Relaxed structures from a DFT study of the reaction AsH3(g) → AsH2* + H* (dissociative adsorption) at the two atoms of one dimer (bare Si and bare Si) on clean Si(001)-2×1, strained by +1.5% in its plane

They can include metastable forms and reference structures, such as a clean host or a free molecule. Learned potentials proposed many of the starting structures, and made any amorphous part.

A slab (H32Si112), relaxed in r2SCAN+rVV10 with the first 64 atoms held:
144
Lattice="15.6054 0 0 0 15.6054 0 0 0 22.5" pbc="T T F"
H 1.951 0.807 6
H 5.852 0.807 6
H 9.753 0.807 6
H 13.655 0.807 6
H 1.951 3.094 6
H 5.852 3.094 6
H 9.753 3.094 6
H 13.655 3.094 6
H 1.951 4.708 6
H 5.852 4.708 6
H 9.753 4.708 6
H 13.655 4.708 6
H 1.951 6.996 6
H 5.852 6.996 6
H 9.753 6.996 6
H 13.655 6.996 6
H 1.951 8.61 6
H 5.852 8.61 6
H 9.753 8.61 6
H 13.655 8.61 6
H 1.951 10.897 6
H 5.852 10.897 6
H 9.753 10.897 6
H 13.655 10.897 6
H 1.951 12.511 6
H 5.852 12.511 6
H 9.753 12.511 6
H 13.655 12.511 6
H 1.951 14.798 6
H 5.852 14.798 6
H 9.753 14.798 6
H 13.655 14.798 6
Si 1.951 1.951 6.955
Si 5.852 1.951 6.955
Si 9.753 1.951 6.955
Si 13.655 1.951 6.955
Si 1.951 5.852 6.955
Si 5.852 5.852 6.955
Si 9.753 5.852 6.955
Si 13.655 5.852 6.955
Si 1.951 9.753 6.955
Si 5.852 9.753 6.955
Si 9.753 9.753 6.955
Si 13.655 9.753 6.955
Si 1.951 13.655 6.955
Si 5.852 13.655 6.955
Si 9.753 13.655 6.955
Si 13.655 13.655 6.955
Si 0 1.951 8.3
Si 3.901 1.951 8.3
Si 7.803 1.951 8.3
Si 11.704 1.951 8.3
Si 0 5.852 8.3
Si 3.901 5.852 8.3
Si 7.803 5.852 8.3
Si 11.704 5.852 8.3
Si 0 9.753 8.3
Si 3.901 9.753 8.3
Si 7.803 9.753 8.3
Si 11.704 9.753 8.3
Si 0 13.655 8.3
Si 3.901 13.655 8.3
Si 7.803 13.655 8.3
Si 11.704 13.655 8.3
Si 3.966 0 9.639
Si 7.788 0 9.644
Si 11.768 0 9.639
Si 15.591 0 9.644
Si 3.916 3.901 9.644
Si 7.738 3.901 9.639
Si 11.718 3.901 9.645
Si 15.541 3.901 9.639
Si 3.966 7.803 9.639
Si 7.788 7.803 9.644
Si 11.768 7.803 9.639
Si 15.591 7.803 9.644
Si 3.916 11.704 9.645
Si 7.738 11.704 9.639
Si 11.718 11.704 9.644
Si 15.541 11.704 9.639
Si 1.986 0 10.879
Si 9.788 0 10.879
Si 1.916 3.901 10.879
Si 9.718 3.901 10.88
Si 1.986 7.803 10.879
Si 9.789 7.802 10.879
Si 1.915 11.704 10.88
Si 9.718 11.704 10.88
Si 5.88 0 11.09
Si 13.683 0 11.09
Si 5.824 3.901 11.09
Si 13.626 3.901 11.09
Si 5.88 7.803 11.09
Si 13.683 7.803 11.09
Si 5.824 11.704 11.09
Si 13.626 11.704 11.09
Si 9.753 1.95 12.188
Si 1.951 1.951 12.187
Si 1.951 5.852 12.187
Si 9.753 5.852 12.187
Si 1.95 9.753 12.188
Si 9.753 9.753 12.187
Si 1.95 13.655 12.187
Si 9.753 13.654 12.187
Si 5.852 1.951 12.488
Si 13.654 1.951 12.488
Si 5.852 5.852 12.488
Si 13.654 5.852 12.488
Si 5.852 9.753 12.488
Si 13.654 9.753 12.488
Si 5.852 13.655 12.489
Si 13.654 13.655 12.488
Si 3.784 1.848 13.715
Si 11.586 1.848 13.716
Si 0.117 2.053 13.715
Si 7.92 2.053 13.716
Si 0.117 5.749 13.714
Si 7.921 5.749 13.715
Si 3.784 5.955 13.715
Si 11.586 5.956 13.715
Si 3.783 9.651 13.715
Si 11.586 9.651 13.715
Si 0.116 9.856 13.716
Si 7.92 9.856 13.715
Si 0.117 13.552 13.715
Si 7.921 13.552 13.715
Si 3.783 13.758 13.715
Si 11.586 13.759 13.715
Si 0.999 0 14.441
Si 8.8 0 14.442
Si 2.903 3.902 14.441
Si 10.703 3.902 14.439
Si 0.998 7.803 14.441
Si 8.802 7.802 14.441
Si 2.9 11.705 14.438
Si 10.704 11.705 14.439
Si 3.227 0.001 15.131
Si 11.029 0.001 15.131
Si 0.675 3.901 15.129
Si 8.476 3.902 15.132
Si 3.226 7.803 15.13
Si 11.03 7.803 15.132
Si 0.672 11.704 15.131
Si 8.477 11.704 15.131

A slab (AsH35Si112), relaxed in r2SCAN+rVV10 with the first 64 atoms held:
148
Lattice="15.6054 0 0 0 15.6054 0 0 0 25" pbc="T T F"
H 1.951 0.807 6
H 5.852 0.807 6
H 9.753 0.807 6
H 13.655 0.807 6
H 1.951 3.094 6
H 5.852 3.094 6
H 9.753 3.094 6
H 13.655 3.094 6
H 1.951 4.708 6
H 5.852 4.708 6
H 9.753 4.708 6
H 13.655 4.708 6
H 1.951 6.996 6
H 5.852 6.996 6
H 9.753 6.996 6
H 13.655 6.996 6
H 1.951 8.61 6
H 5.852 8.61 6
H 9.753 8.61 6
H 13.655 8.61 6
H 1.951 10.897 6
H 5.852 10.897 6
H 9.753 10.897 6
H 13.655 10.897 6
H 1.951 12.511 6
H 5.852 12.511 6
H 9.753 12.511 6
H 13.655 12.511 6
H 1.951 14.798 6
H 5.852 14.798 6
H 9.753 14.798 6
H 13.655 14.798 6
Si 1.951 1.951 6.955
Si 5.852 1.951 6.955
Si 9.753 1.951 6.955
Si 13.655 1.951 6.955
Si 1.951 5.852 6.955
Si 5.852 5.852 6.955
Si 9.753 5.852 6.955
Si 13.655 5.852 6.955
Si 1.951 9.753 6.955
Si 5.852 9.753 6.955
Si 9.753 9.753 6.955
Si 13.655 9.753 6.955
Si 1.951 13.655 6.955
Si 5.852 13.655 6.955
Si 9.753 13.655 6.955
Si 13.655 13.655 6.955
Si 0 1.951 8.3
Si 3.901 1.951 8.3
Si 7.803 1.951 8.3
Si 11.704 1.951 8.3
Si 0 5.852 8.3
Si 3.901 5.852 8.3
Si 7.803 5.852 8.3
Si 11.704 5.852 8.3
Si 0 9.753 8.3
Si 3.901 9.753 8.3
Si 7.803 9.753 8.3
Si 11.704 9.753 8.3
Si 0 13.655 8.3
Si 3.901 13.655 8.3
Si 7.803 13.655 8.3
Si 11.704 13.655 8.3
Si 3.965 0 9.638
Si 7.787 0 9.643
Si 11.763 0 9.641
Si 15.587 0 9.645
Si 3.917 3.901 9.645
Si 7.745 3.902 9.641
Si 11.721 3.9 9.644
Si 15.54 3.902 9.641
Si 3.965 7.803 9.635
Si 7.79 7.803 9.642
Si 11.768 7.803 9.637
Si 15.587 7.803 9.645
Si 3.917 11.704 9.644
Si 7.746 11.703 9.641
Si 11.721 11.705 9.644
Si 15.54 11.703 9.641
Si 1.984 0 10.878
Si 9.782 0 10.884
Si 1.915 3.903 10.881
Si 9.727 3.903 10.885
Si 1.985 7.803 10.874
Si 9.79 7.803 10.878
Si 1.916 11.703 10.881
Si 9.727 11.702 10.885
Si 5.88 0 11.087
Si 13.679 0 11.091
Si 5.826 3.9 11.086
Si 13.625 3.905 11.094
Si 5.878 7.803 11.08
Si 13.68 7.803 11.091
Si 5.826 11.705 11.086
Si 13.626 11.7 11.093
Si 1.949 1.95 12.187
Si 9.751 1.95 12.19
Si 1.95 5.857 12.186
Si 9.759 5.851 12.182
Si 1.951 9.749 12.186
Si 9.759 9.754 12.182
Si 1.949 13.655 12.186
Si 9.751 13.655 12.189
Si 5.853 1.95 12.485
Si 13.648 1.952 12.488
Si 5.855 5.854 12.477
Si 13.639 5.857 12.494
Si 13.639 9.749 12.494
Si 5.855 9.752 12.477
Si 5.853 13.655 12.485
Si 13.648 13.654 12.489
Si 3.786 1.848 13.712
Si 11.581 1.856 13.718
Si 0.112 2.051 13.714
Si 7.915 2.054 13.717
Si 0.112 5.757 13.714
Si 7.938 5.77 13.668
Si 3.79 5.956 13.708
Si 11.573 5.979 13.734
Si 3.791 9.65 13.708
Si 11.573 9.628 13.734
Si 0.112 9.848 13.714
Si 7.938 9.835 13.668
Si 0.113 13.554 13.713
Si 7.916 13.551 13.717
Si 3.786 13.759 13.711
Si 11.58 13.75 13.717
Si 0.996 0 14.441
Si 8.794 0 14.444
Si 2.908 3.903 14.434
Si 10.705 3.92 14.426
Si 2.908 11.703 14.434
Si 10.705 11.686 14.426
Si 0.999 7.802 14.457
Si 8.69 7.803 14.647
Si 3.226 0.001 15.126
Si 11.021 0 15.117
Si 0.68 3.904 15.116
Si 8.476 3.924 15.092
Si 3.244 7.803 15.135
Si 0.681 11.701 15.115
Si 8.475 11.682 15.093
Si 11.048 7.803 15.225
H 6.011 7.803 16.639
As 7.513 7.8 16.761
H 7.734 6.637 17.678
H 7.739 8.956 17.687
